Relaxed structures: I4/mcm Mo5Si3(110) on P3121 Te(10-10)

4 cells of Mo5Si3(110) on 5 of Te(10-10), with [1-1-1] along [1-21-3]; the film is strained by +3.6% and −3.8% in the plane and −0.1% along its normal. The learned potential PET-MAD placed the film on the substrate, for up to three pairs of terminations. DFT then relaxed up to 6 Å on each side of the interface, with the rest of the substrate held and the rest of the film rigid, and the same atoms of each slab alone.

The strained slab of I4/mcm Mo5Si3(110) alone (80 Mo and 48 Si atoms), relaxed in r2SCAN+rVV10:
128
Lattice="4.4666 5.9503 0 -13.3997 11.9007 0 0 0 25.6" pbc="T T F"
Si 0.563 2.717 6.539
Si -1.671 3.462 6.524
Si -3.904 4.205 6.539
Si -1.671 10.899 6.523
Si -3.904 11.643 6.539
Si -6.137 12.387 6.524
Si -8.371 13.131 6.539
Si -10.604 13.875 6.524
Si 2.796 5.692 7.471
Si -1.671 7.18 7.471
Si -6.137 8.667 7.471
Si -10.604 10.155 7.471
Mo 0.118 5.148 7.584
Mo -4.349 6.636 7.584
Mo 1.008 7.725 7.584
Mo -8.815 8.123 7.584
Mo -3.459 9.213 7.584
Mo -7.925 10.7 7.584
Mo -12.392 12.188 7.584
Mo -8.815 15.561 7.584
Mo -0.913 2.064 8.535
Mo 2.039 3.37 8.535
Mo -2.428 4.858 8.535
Mo -6.895 6.345 8.535
Mo -0.913 9.502 8.535
Mo -5.38 10.989 8.536
Mo -9.847 12.477 8.535
Mo -6.895 13.783 8.535
Si -0.184 4.19 9.896
Mo 3.9 5.335 9.897
Si -4.651 5.677 9.896
Mo 1.692 6.049 9.896
Mo -0.567 6.823 9.897
Mo -2.775 7.536 9.896
Mo -5.033 8.31 9.897
Si 1.309 8.682 9.896
Mo -7.241 9.024 9.896
Mo -9.5 9.798 9.897
Si -3.157 10.17 9.896
Mo -11.708 10.512 9.896
Si -7.624 11.657 9.896
Si -12.091 13.145 9.896
Si -4.651 13.115 9.896
Si -9.117 14.603 9.896
Mo -0.887 2.119 11.221
Mo 2.012 3.314 11.22
Mo -2.454 4.802 11.22
Mo -6.921 6.289 11.22
Mo -0.888 9.557 11.221
Mo -5.354 11.044 11.22
Mo -9.821 12.532 11.22
Mo -6.921 13.727 11.22
Si 2.795 5.692 12.19
Si -1.671 7.179 12.19
Si -6.138 8.667 12.19
Si -10.604 10.154 12.19
Mo 0.118 5.105 12.294
Mo -4.348 6.593 12.294
Mo 1.008 7.766 12.294
Mo -8.815 8.08 12.294
Mo -3.459 9.254 12.294
Mo -7.926 10.741 12.294
Mo -12.392 12.229 12.294
Mo -8.815 15.518 12.294
Si 0.561 2.717 13.297
Si -1.672 3.461 13.296
Si -3.905 4.204 13.297
Si -1.672 10.899 13.296
Si -3.905 11.642 13.297
Si -6.139 12.386 13.296
Si -8.372 13.13 13.297
Si -10.606 13.874 13.296
Mo 2.353 4.358 14.298
Mo -2.114 5.846 14.298
Mo 3.242 7.027 14.299
Mo -6.58 7.333 14.298
Mo -1.224 8.515 14.299
Mo -5.691 10.003 14.299
Mo -10.158 11.49 14.299
Mo -6.58 14.771 14.298
Si 0.562 6.437 14.369
Si -3.905 7.925 14.369
Si -8.372 9.412 14.369
Si -8.372 16.85 14.369
Mo -3.119 2.836 15.354
Mo -0.22 4.086 15.353
Mo -4.686 5.574 15.353
Mo -3.119 10.274 15.354
Mo -7.585 11.762 15.354
Mo -4.686 13.012 15.353
Mo -12.052 13.249 15.354
Mo -9.153 14.499 15.353
Si -0.911 2.023 16.69
Si 2.036 3.417 16.691
Si -2.43 4.904 16.691
Mo 3.92 5.32 16.669
Mo 1.674 6.068 16.668
Si -6.897 6.392 16.691
Mo -0.547 6.807 16.669
Mo -2.792 7.556 16.668
Mo -5.013 8.295 16.669
Mo -7.259 9.043 16.668
Si -0.911 9.461 16.69
Mo -9.48 9.783 16.669
Mo -11.725 10.531 16.668
Si -5.378 10.949 16.69
Si -9.844 12.436 16.69
Si -6.897 13.83 16.691
Mo -0.192 4.17 18.017
Mo -4.658 5.658 18.017
Mo 1.322 8.711 18.015
Mo -3.145 10.199 18.015
Mo -7.611 11.687 18.015
Mo -4.658 13.096 18.017
Mo -12.078 13.174 18.015
Mo -9.125 14.583 18.017
Mo 2.4 4.499 18.884
Mo -2.066 5.987 18.884
Mo 3.197 6.892 18.881
Mo -6.533 7.474 18.884
Mo -1.27 8.38 18.881
Mo -5.736 9.867 18.881
Mo -10.203 11.355 18.881
Mo -6.533 14.912 18.884
Si 0.566 6.438 19.092
Si -3.9 7.925 19.092
Si -8.367 9.413 19.092
Si -8.367 16.851 19.092
